Relaxed structures: F-43m ZnS(100) on P42/nmc HfO2(001)

4 cells of ZnS(100) on 5 of HfO2(001), with [011] along [120]; the film is strained by +4.9% and +4.9% in the plane and −6.3% along its normal. The learned potential PET-MAD placed the film on the substrate, for up to three pairs of terminations. DFT then relaxed up to 6 Å on each side of the interface, with the rest of the substrate held and the rest of the film rigid, and the same atoms of each slab alone.

The interface (35 Hf, 70 O, 28 S and 28 Zn atoms), relaxed in r2SCAN+rVV10:
161
Lattice="3.5642 7.1284 0 -7.1284 3.5642 0 0 0 50.4" pbc="T T F"
O -5.373 3.572 7.583
O -1.809 3.572 7.583
O 1.755 3.572 7.583
O -1.809 7.136 7.583
O 1.755 7.136 7.583
Hf -1.805 1.789 8.527
Hf -5.369 5.354 8.527
Hf -1.805 5.354 8.527
Hf 1.76 5.354 8.527
Hf -1.805 8.918 8.527
O -0.022 1.791 9.461
O -3.586 5.355 9.461
O -0.022 5.355 9.461
O -3.586 8.92 9.461
O -0.022 8.92 9.461
O -5.367 3.571 10.192
O -1.803 3.571 10.192
O 1.761 3.571 10.192
O -1.803 7.135 10.192
O 1.761 7.135 10.192
Hf -3.588 3.565 11.165
Hf -0.024 3.565 11.165
Hf -3.588 7.129 11.165
Hf -0.024 7.129 11.165
Hf 3.541 7.129 11.165
O -0.004 1.783 12.164
O -3.569 5.347 12.164
O -0.004 5.347 12.164
O -3.569 8.911 12.164
O -0.004 8.911 12.164
O -5.345 3.564 12.762
O -1.78 3.564 12.762
O -5.345 7.129 12.762
O -1.78 7.129 12.762
O 1.784 7.129 12.762
Hf -1.782 1.782 13.775
Hf -5.346 5.346 13.775
Hf -1.782 5.346 13.775
Hf 1.782 5.346 13.775
Hf -1.782 8.911 13.775
O -3.564 1.782 14.813
O 0 1.782 14.813
O -3.564 5.346 14.813
O 0 5.346 14.813
O -3.564 8.911 14.813
O -5.346 3.564 15.313
O -1.782 3.564 15.313
O 1.782 3.564 15.313
O -1.782 7.128 15.313
O 1.782 7.128 15.313
Hf 0 0 16.351
Hf -3.564 3.564 16.351
Hf 0 3.564 16.351
Hf -3.564 7.128 16.351
Hf 0 7.128 16.351
O -3.564 1.782 17.39
O 0 1.782 17.39
O -3.564 5.346 17.39
O 0 5.346 17.39
O -3.564 8.911 17.39
O -5.346 3.564 17.889
O -1.782 3.564 17.889
O 1.782 3.564 17.889
O -1.782 7.128 17.889
O 1.782 7.128 17.889
Hf -1.782 1.782 18.927
Hf -5.346 5.346 18.927
Hf -1.782 5.346 18.927
Hf 1.782 5.346 18.927
Hf -1.782 8.911 18.927
O 0.005 1.761 19.93
O -3.563 5.343 19.942
O -0.007 5.34 19.943
O -3.562 8.908 19.938
O -0.002 8.877 19.94
O -5.343 3.563 20.547
O -1.79 3.574 20.529
O -5.349 7.119 20.502
O 1.786 7.117 20.523
O -1.785 7.088 20.589
Hf -0.004 0.014 21.549
Hf -3.565 3.624 21.518
Hf 0.006 3.613 21.524
Hf -3.601 7.065 21.524
Hf 0.015 7.134 21.548
O -0.172 1.833 22.443
O -3.619 1.832 22.51
O -3.714 5.333 22.494
O 0.252 5.36 22.478
O -3.457 8.854 22.501
O -5.373 7.058 23.22
O 1.851 7.156 23.182
O -5.514 3.627 23.331
O -1.696 3.75 23.265
O -1.597 7.006 23.397
Hf -1.704 1.862 24.024
Hf 1.855 5.33 24.034
Hf -1.733 8.901 24.095
Hf -5.317 5.385 24.329
Hf -1.616 5.315 24.524
O -3.516 2.102 25.046
O -0.106 1.815 25.088
O -3.512 5.355 25.09
O -3.497 8.627 25.071
O 0.308 5.398 25.18
Zn -2.977 2.545 26.951
Zn -4.096 8.241 26.988
S -1.776 4.387 27.246
S -5.254 6.381 27.261
S -0.149 7.78 27.736
S -3.361 10.151 27.73
Zn 0.063 3.603 28.591
Zn -3.538 5.403 28.615
Zn 1.815 7.181 28.888
Zn -1.756 8.968 28.967
S -0.837 1.912 30.014
S -4.362 3.691 30.047
S 0.909 5.322 30.017
S -2.687 7.103 30.05
Zn -2.614 2.742 31.297
Zn -6.205 4.532 31.275
Zn -0.848 6.265 31.278
Zn -4.439 8.054 31.296
S -1.744 4.507 32.547
S -5.309 6.289 32.547
S 0.038 8.071 32.547
S -3.526 9.854 32.547
Zn 0.038 3.616 33.805
Zn -3.526 5.398 33.805
Zn 1.82 7.18 33.805
Zn -1.744 8.963 33.805
S -0.853 1.834 35.062
S -4.418 3.616 35.062
S 0.929 5.398 35.062
S -2.635 7.18 35.062
Zn -2.635 2.725 36.32
Zn -6.2 4.507 36.32
Zn -0.853 6.289 36.32
Zn -4.418 8.071 36.32
S -1.744 4.507 37.577
S -5.309 6.289 37.577
S 0.038 8.071 37.577
S -3.526 9.854 37.577
Zn 0.038 3.617 38.813
Zn -3.527 5.398 38.836
Zn 1.82 7.181 38.836
Zn -1.745 8.963 38.813
S -0.846 1.846 40.09
S -4.421 3.605 40.09
S 0.925 5.387 40.09
S -2.629 7.192 40.09
Zn -2.633 2.728 41.366
Zn -6.196 4.51 41.365
Zn -0.85 6.292 41.365
Zn -4.415 8.074 41.366
S -1.864 4.572 42.663
S -5.188 6.233 42.663
S 0.158 8.015 42.663
S -3.646 9.918 42.663
Zn 0.036 3.62 42.792
Zn -1.746 8.966 42.792

The strained slab of F-43m ZnS(100) alone (28 S and 28 Zn atoms), relaxed in r2SCAN+rVV10:
56
Lattice="3.5642 7.1284 0 -7.1284 3.5642 0 0 0 28.8" pbc="T T F"
Zn -2.624 2.721 6.668
Zn -4.407 8.069 6.667
S -1.675 4.624 6.799
S -5.359 6.167 6.803
S -0.013 7.947 6.802
S -3.457 9.973 6.797
Zn 0.045 3.61 8.095
Zn -3.518 5.391 8.095
Zn 1.829 7.174 8.095
Zn -1.737 8.956 8.093
S -0.854 1.832 9.378
S -4.397 3.603 9.376
S 0.949 5.386 9.377
S -2.635 7.179 9.376
Zn -2.624 2.719 10.643
Zn -6.188 4.501 10.621
Zn -0.842 6.283 10.621
Zn -4.406 8.065 10.643
S -1.733 4.501 11.888
S -5.297 6.283 11.888
S 0.049 8.065 11.888
S -3.515 9.847 11.888
Zn 0.049 3.61 13.146
Zn -3.515 5.392 13.146
Zn 1.831 7.174 13.146
Zn -1.733 8.956 13.146
S -0.842 1.827 14.403
S -4.406 3.61 14.403
S 0.94 5.392 14.403
S -2.624 7.174 14.403
Zn -2.624 2.719 15.661
Zn -6.188 4.501 15.661
Zn -0.842 6.283 15.661
Zn -4.406 8.065 15.661
S -1.733 4.501 16.919
S -5.297 6.283 16.919
S 0.049 8.065 16.919
S -3.515 9.847 16.919
Zn 0.049 3.61 18.154
Zn -3.515 5.392 18.177
Zn 1.831 7.174 18.177
Zn -1.733 8.957 18.154
S -0.835 1.839 19.431
S -4.41 3.598 19.431
S 0.937 5.381 19.431
S -2.617 7.186 19.431
Zn -2.621 2.721 20.707
Zn -6.185 4.503 20.706
Zn -0.839 6.285 20.706
Zn -4.403 8.067 20.707
S -1.853 4.566 22.004
S -5.177 6.226 22.004
S 0.17 8.009 22.004
S -3.635 9.912 22.004
Zn 0.048 3.613 22.133
Zn -1.734 8.96 22.133

The interface (35 Hf, 70 O, 28 S and 28 Zn atoms), relaxed in r2SCAN+rVV10:
161
Lattice="3.5642 7.1284 0 -7.1284 3.5642 0 0 0 50.4" pbc="T T F"
O -5.373 3.572 7.214
O -1.809 3.572 7.214
O 1.755 3.572 7.214
O -1.809 7.136 7.214
O 1.755 7.136 7.214
Hf -1.805 1.789 8.159
Hf -5.369 5.354 8.159
Hf -1.805 5.354 8.159
Hf 1.76 5.354 8.159
Hf -1.805 8.918 8.159
O -0.022 1.791 9.092
O -3.586 5.355 9.092
O -0.022 5.355 9.092
O -3.586 8.92 9.092
O -0.022 8.92 9.092
O -5.367 3.571 9.824
O -1.803 3.571 9.824
O 1.761 3.571 9.824
O -1.803 7.135 9.824
O 1.761 7.135 9.824
Hf -3.588 3.565 10.797
Hf -0.024 3.565 10.797
Hf -3.588 7.129 10.797
Hf -0.024 7.129 10.797
Hf 3.541 7.129 10.797
O -0.004 1.783 11.795
O -3.569 5.347 11.795
O -0.004 5.347 11.795
O -3.569 8.911 11.795
O -0.004 8.911 11.795
O -5.345 3.564 12.393
O -1.78 3.564 12.393
O -5.345 7.129 12.393
O -1.78 7.129 12.393
O 1.784 7.129 12.393
Hf -1.782 1.782 13.407
Hf -5.346 5.346 13.407
Hf -1.782 5.346 13.407
Hf 1.782 5.346 13.407
Hf -1.782 8.911 13.407
O -3.564 1.782 14.445
O 0 1.782 14.445
O -3.564 5.346 14.445
O 0 5.346 14.445
O -3.564 8.911 14.445
O -5.346 3.564 14.944
O -1.782 3.564 14.944
O 1.782 3.564 14.944
O -1.782 7.128 14.944
O 1.782 7.128 14.944
Hf 0 0 15.983
Hf -3.564 3.564 15.983
Hf 0 3.564 15.983
Hf -3.564 7.128 15.983
Hf 0 7.128 15.983
O -3.564 1.782 17.021
O 0 1.782 17.021
O -3.564 5.346 17.021
O 0 5.346 17.021
O -3.564 8.911 17.021
O -5.346 3.564 17.521
O -1.782 3.564 17.521
O 1.782 3.564 17.521
O -1.782 7.128 17.521
O 1.782 7.128 17.521
Hf -1.782 1.782 18.559
Hf -5.346 5.346 18.559
Hf -1.782 5.346 18.559
Hf 1.782 5.346 18.559
Hf -1.782 8.911 18.559
O -3.564 1.787 19.574
O 0.004 1.795 19.594
O -3.564 5.34 19.58
O 0.003 5.357 19.57
O -3.571 8.906 19.588
O -5.348 3.557 20.118
O -1.792 7.134 20.129
O 1.783 7.143 20.117
O -1.768 3.567 20.164
O 1.78 3.562 20.167
Hf -0.001 0.001 21.133
Hf -0.006 7.144 21.133
Hf 0.014 3.523 21.182
Hf -3.561 3.554 21.155
Hf -3.56 7.154 21.182
O -3.528 1.777 22.127
O -0.027 5.338 22.128
O -0.045 1.755 22.188
O -3.6 5.351 22.155
O -3.54 8.938 22.161
O -5.361 3.588 22.722
O 1.767 7.082 22.741
O -1.789 7.167 22.746
O -1.87 3.52 22.844
O -5.34 7.14 22.848
Hf -1.733 5.351 23.632
Hf -1.923 8.964 23.745
Hf -1.809 1.678 23.774
Hf -5.269 5.313 23.766
Hf 1.645 5.37 23.836
O 0.024 2.19 24.714
O -0.128 5.149 24.716
O -0.164 8.667 24.659
O -3.371 5.486 24.765
O -3.625 8.589 24.782
S -5.261 3.664 25.772
S 1.748 7.152 25.782
Zn 0.577 1.89 26.608
Zn -3.211 4.523 26.566
Zn -0.272 7.799 26.57
Zn -3.978 9.258 26.749
S -1.648 6.023 27.615
S 1.862 3.88 27.664
S -3.284 2.45 27.983
S 0.092 0.41 28.321
Zn 0.123 4.955 28.953
Zn -3.423 6.776 29.057
Zn -5.091 3.193 29.296
Zn -1.698 1.428 29.354
S -0.717 3.268 30.417
S -4.247 5.045 30.44
S 0.962 6.673 30.402
S -2.531 8.502 30.409
Zn 1.04 2.305 31.675
Zn -2.525 4.087 31.675
Zn 2.822 5.869 31.675
Zn -0.743 7.651 31.675
S 0.148 0.523 32.933
S -3.416 2.305 32.933
S 1.931 4.087 32.933
S -1.634 5.869 32.933
Zn -1.634 1.414 34.19
Zn -5.198 3.196 34.19
Zn 0.149 4.978 34.19
Zn -3.416 6.76 34.19
S -0.743 3.196 35.448
S -4.307 4.978 35.448
S 1.04 6.76 35.448
S -2.525 8.542 35.448
Zn 1.04 2.305 36.706
Zn -2.525 4.087 36.706
Zn 2.822 5.869 36.706
Zn -0.743 7.651 36.706
S -3.415 2.306 37.942
S 1.931 4.088 37.942
S 0.15 0.523 37.975
S -1.632 5.869 37.975
Zn -1.66 1.428 39.213
Zn -5.168 3.182 39.217
Zn 0.178 4.964 39.217
Zn -3.442 6.775 39.213
S -0.745 3.197 40.484
S -4.304 4.981 40.484
S 1.042 6.763 40.484
S -2.527 8.544 40.484
Zn 0.815 1.867 41.635
Zn -2.303 4.541 41.638
Zn 3.044 6.323 41.638
Zn -0.967 7.213 41.635
S 0.164 0.523 43.211
S -1.618 5.87 43.211

The strained slab of F-43m ZnS(100) alone (28 S and 28 Zn atoms), relaxed in r2SCAN+rVV10:
56
Lattice="3.5642 7.1284 0 -7.1284 3.5642 0 0 0 32" pbc="T T F"
S -4.331 4.961 6.981
S 1.015 6.743 6.981
Zn -2.987 4.309 8.553
Zn -5.658 5.646 8.556
Zn 2.359 6.091 8.553
Zn -0.311 7.427 8.556
S 0.134 0.516 9.706
S -3.427 2.301 9.706
S 1.92 4.083 9.707
S -1.648 5.863 9.706
Zn -1.633 1.434 10.976
Zn -5.226 3.159 10.973
Zn 0.121 4.942 10.973
Zn -3.415 6.78 10.975
S -0.755 3.188 12.247
S -4.32 4.971 12.216
S 1.027 6.753 12.216
S -2.538 8.534 12.247
Zn 1.028 2.297 13.484
Zn -2.537 4.079 13.484
Zn 2.81 5.862 13.484
Zn -0.755 7.644 13.484
S 0.136 0.515 14.742
S -3.428 2.297 14.742
S 1.919 4.079 14.742
S -1.646 5.861 14.742
Zn -1.646 1.406 15.999
Zn -5.21 3.188 15.999
Zn 0.136 4.97 15.999
Zn -3.428 6.753 15.999
S -0.755 3.188 17.257
S -4.319 4.97 17.257
S 1.027 6.753 17.257
S -2.537 8.535 17.257
Zn 1.028 2.297 18.515
Zn -2.537 4.079 18.515
Zn 2.81 5.862 18.515
Zn -0.755 7.644 18.515
S 0.138 0.515 19.784
S -3.427 2.298 19.75
S 1.919 4.08 19.75
S -1.644 5.861 19.784
Zn -1.672 1.421 21.021
Zn -5.18 3.175 21.026
Zn 0.166 4.957 21.026
Zn -3.454 6.767 21.021
S -0.757 3.19 22.293
S -4.316 4.973 22.293
S 1.03 6.756 22.293
S -2.54 8.536 22.293
Zn 0.803 1.859 23.444
Zn -2.315 4.534 23.447
Zn 3.032 6.316 23.447
Zn -0.979 7.206 23.444
S 0.152 0.516 25.02
S -1.63 5.862 25.02
